Relaxed structures from a DFT study of CF adsorbed on bare Ir(111)

They can include metastable forms and reference structures, such as a clean host or a free molecule. Learned potentials proposed many of the starting structures, and made any amorphous part.

A slab (CFIr64), relaxed in rev-vdW-DF2 with the first 32 atoms held:
66
Lattice="10.9141 0 0 -5.4571 9.4519 0 0 0 24.156" pbc="T T F"
Ir 0 1.575 5.033
Ir 2.729 1.575 5.033
Ir 5.457 1.575 5.033
Ir 8.186 1.575 5.033
Ir -1.364 3.938 5.033
Ir 1.364 3.938 5.033
Ir 4.092 3.938 5.033
Ir 6.821 3.938 5.033
Ir -2.729 6.302 5.033
Ir 0 6.302 5.033
Ir 2.729 6.302 5.033
Ir 5.457 6.302 5.033
Ir -4.092 8.664 5.033
Ir -1.364 8.664 5.033
Ir 1.364 8.664 5.033
Ir 4.092 8.664 5.033
Ir 1.364 0.788 7.26
Ir 4.092 0.788 7.26
Ir 6.821 0.788 7.26
Ir 9.55 0.788 7.26
Ir 0 3.15 7.26
Ir 2.729 3.15 7.26
Ir 5.457 3.15 7.26
Ir 8.186 3.15 7.26
Ir -1.364 5.514 7.26
Ir 1.364 5.514 7.26
Ir 4.092 5.514 7.26
Ir 6.821 5.514 7.26
Ir -2.729 7.877 7.26
Ir 0 7.877 7.26
Ir 2.729 7.877 7.26
Ir 5.457 7.877 7.26
Ir -1.361 2.362 9.45
Ir 1.369 2.365 9.448
Ir 6.826 2.358 9.45
Ir -2.722 4.723 9.45
Ir 5.463 4.722 9.447
Ir 1.369 7.086 9.444
Ir -2.721 9.448 9.447
Ir 5.458 9.447 9.448
Ir 4.099 2.362 9.454
Ir 0.017 4.729 9.455
Ir 2.729 4.728 9.451
Ir -4.088 7.085 9.454
Ir -1.351 7.092 9.454
Ir 4.091 7.087 9.451
Ir 0.005 9.439 9.454
Ir 2.734 9.436 9.455
Ir 0 1.576 11.636
Ir 2.728 1.576 11.637
Ir 5.466 1.576 11.639
Ir 8.187 1.573 11.639
Ir -1.362 3.938 11.639
Ir 1.369 3.893 11.637
Ir 4.099 3.938 11.64
Ir 6.828 3.935 11.638
Ir -2.725 6.293 11.639
Ir 5.46 6.296 11.64
Ir -4.093 8.665 11.637
Ir -1.407 8.689 11.636
Ir 4.135 8.683 11.637
Ir -0.048 6.271 11.724
Ir 2.784 6.269 11.725
Ir 1.366 8.722 11.724
C 1.367 7.088 12.904
F 1.369 7.087 14.236

A slab (CFIr64), relaxed in vdW-DF2 with the first 32 atoms held:
66
Lattice="11.2731 0 0 -5.6365 9.7628 0 0 0 24.9504" pbc="T T F"
Ir 0 1.627 5.198
Ir 2.818 1.627 5.198
Ir 5.637 1.627 5.198
Ir 8.455 1.627 5.198
Ir -1.409 4.068 5.198
Ir 1.409 4.068 5.198
Ir 4.227 4.068 5.198
Ir 7.045 4.068 5.198
Ir -2.818 6.509 5.198
Ir 0 6.509 5.198
Ir 2.818 6.509 5.198
Ir 5.637 6.509 5.198
Ir -4.227 8.949 5.198
Ir -1.409 8.949 5.198
Ir 1.409 8.949 5.198
Ir 4.227 8.949 5.198
Ir 1.409 0.814 7.499
Ir 4.227 0.814 7.499
Ir 7.045 0.814 7.499
Ir 9.864 0.814 7.499
Ir 0 3.254 7.499
Ir 2.818 3.254 7.499
Ir 5.637 3.254 7.499
Ir 8.455 3.254 7.499
Ir -1.409 5.695 7.499
Ir 1.409 5.695 7.499
Ir 4.227 5.695 7.499
Ir 7.045 5.695 7.499
Ir -2.818 8.136 7.499
Ir 0 8.136 7.499
Ir 2.818 8.136 7.499
Ir 5.637 8.136 7.499
Ir 1.412 7.32 9.744
Ir -1.409 2.441 9.756
Ir 1.412 2.445 9.751
Ir 4.233 2.441 9.762
Ir 7.049 2.436 9.756
Ir -2.812 4.88 9.756
Ir 0.017 4.888 9.763
Ir 2.817 4.887 9.758
Ir 5.641 4.879 9.753
Ir -4.225 7.318 9.762
Ir -1.395 7.326 9.76
Ir 4.221 7.321 9.758
Ir 0.005 9.748 9.76
Ir 2.821 9.745 9.763
Ir -2.812 9.759 9.75
Ir 5.635 9.758 9.751
Ir -0.001 1.628 12.015
Ir 2.817 1.627 12.017
Ir 5.649 1.625 12.022
Ir 8.454 1.623 12.021
Ir 1.414 4.01 12.017
Ir -1.406 4.07 12.021
Ir 4.232 4.069 12.023
Ir 7.051 4.064 12.019
Ir -2.811 6.499 12.022
Ir 5.638 6.504 12.023
Ir -4.227 8.951 12.017
Ir -1.464 8.981 12.018
Ir 4.281 8.974 12.017
Ir -0.057 6.475 12.124
Ir 2.886 6.469 12.122
Ir 1.41 9.016 12.124
C 1.418 7.317 13.272
F 1.421 7.316 14.635

A slab (CFIr64), relaxed in RPBE with the first 32 atoms held:
66
Lattice="10.9911 0 0 -5.4956 9.5186 0 0 0 24.3264" pbc="T T F"
Ir 0 1.586 5.068
Ir 2.748 1.586 5.068
Ir 5.496 1.586 5.068
Ir 8.244 1.586 5.068
Ir -1.373 3.966 5.068
Ir 1.373 3.966 5.068
Ir 4.121 3.966 5.068
Ir 6.869 3.966 5.068
Ir -2.748 6.346 5.068
Ir 0 6.346 5.068
Ir 2.748 6.346 5.068
Ir 5.496 6.346 5.068
Ir -4.121 8.725 5.068
Ir -1.373 8.725 5.068
Ir 1.373 8.725 5.068
Ir 4.121 8.725 5.068
Ir 1.373 0.794 7.311
Ir 4.121 0.794 7.311
Ir 6.869 0.794 7.311
Ir 9.617 0.794 7.311
Ir 0 3.173 7.311
Ir 2.748 3.173 7.311
Ir 5.496 3.173 7.311
Ir 8.244 3.173 7.311
Ir -1.373 5.553 7.311
Ir 1.373 5.553 7.311
Ir 4.121 5.553 7.311
Ir 6.869 5.553 7.311
Ir -2.748 7.932 7.311
Ir 0 7.932 7.311
Ir 2.748 7.932 7.311
Ir 5.496 7.932 7.311
Ir -1.371 2.378 9.513
Ir 1.379 2.383 9.511
Ir 4.128 2.378 9.518
Ir 6.875 2.375 9.513
Ir -2.741 4.757 9.513
Ir 0.017 4.763 9.519
Ir 2.748 4.762 9.515
Ir 5.501 4.756 9.511
Ir -4.117 7.135 9.518
Ir -1.36 7.142 9.517
Ir 1.378 7.136 9.505
Ir 4.119 7.137 9.515
Ir -2.739 9.514 9.511
Ir 0.005 9.505 9.517
Ir 2.754 9.503 9.519
Ir 5.496 9.513 9.511
Ir 0 1.587 11.714
Ir 2.746 1.587 11.714
Ir 5.505 1.587 11.718
Ir 8.242 1.584 11.718
Ir 1.378 3.917 11.715
Ir -1.372 3.968 11.718
Ir 4.127 3.968 11.719
Ir 6.875 3.963 11.716
Ir -2.744 6.337 11.718
Ir 5.497 6.34 11.719
Ir -4.122 8.728 11.714
Ir 4.167 8.746 11.715
Ir -1.421 8.752 11.715
Ir -0.044 6.318 11.808
Ir 2.798 6.316 11.81
Ir 1.375 8.778 11.808
C 1.376 7.138 12.995
F 1.379 7.137 14.339
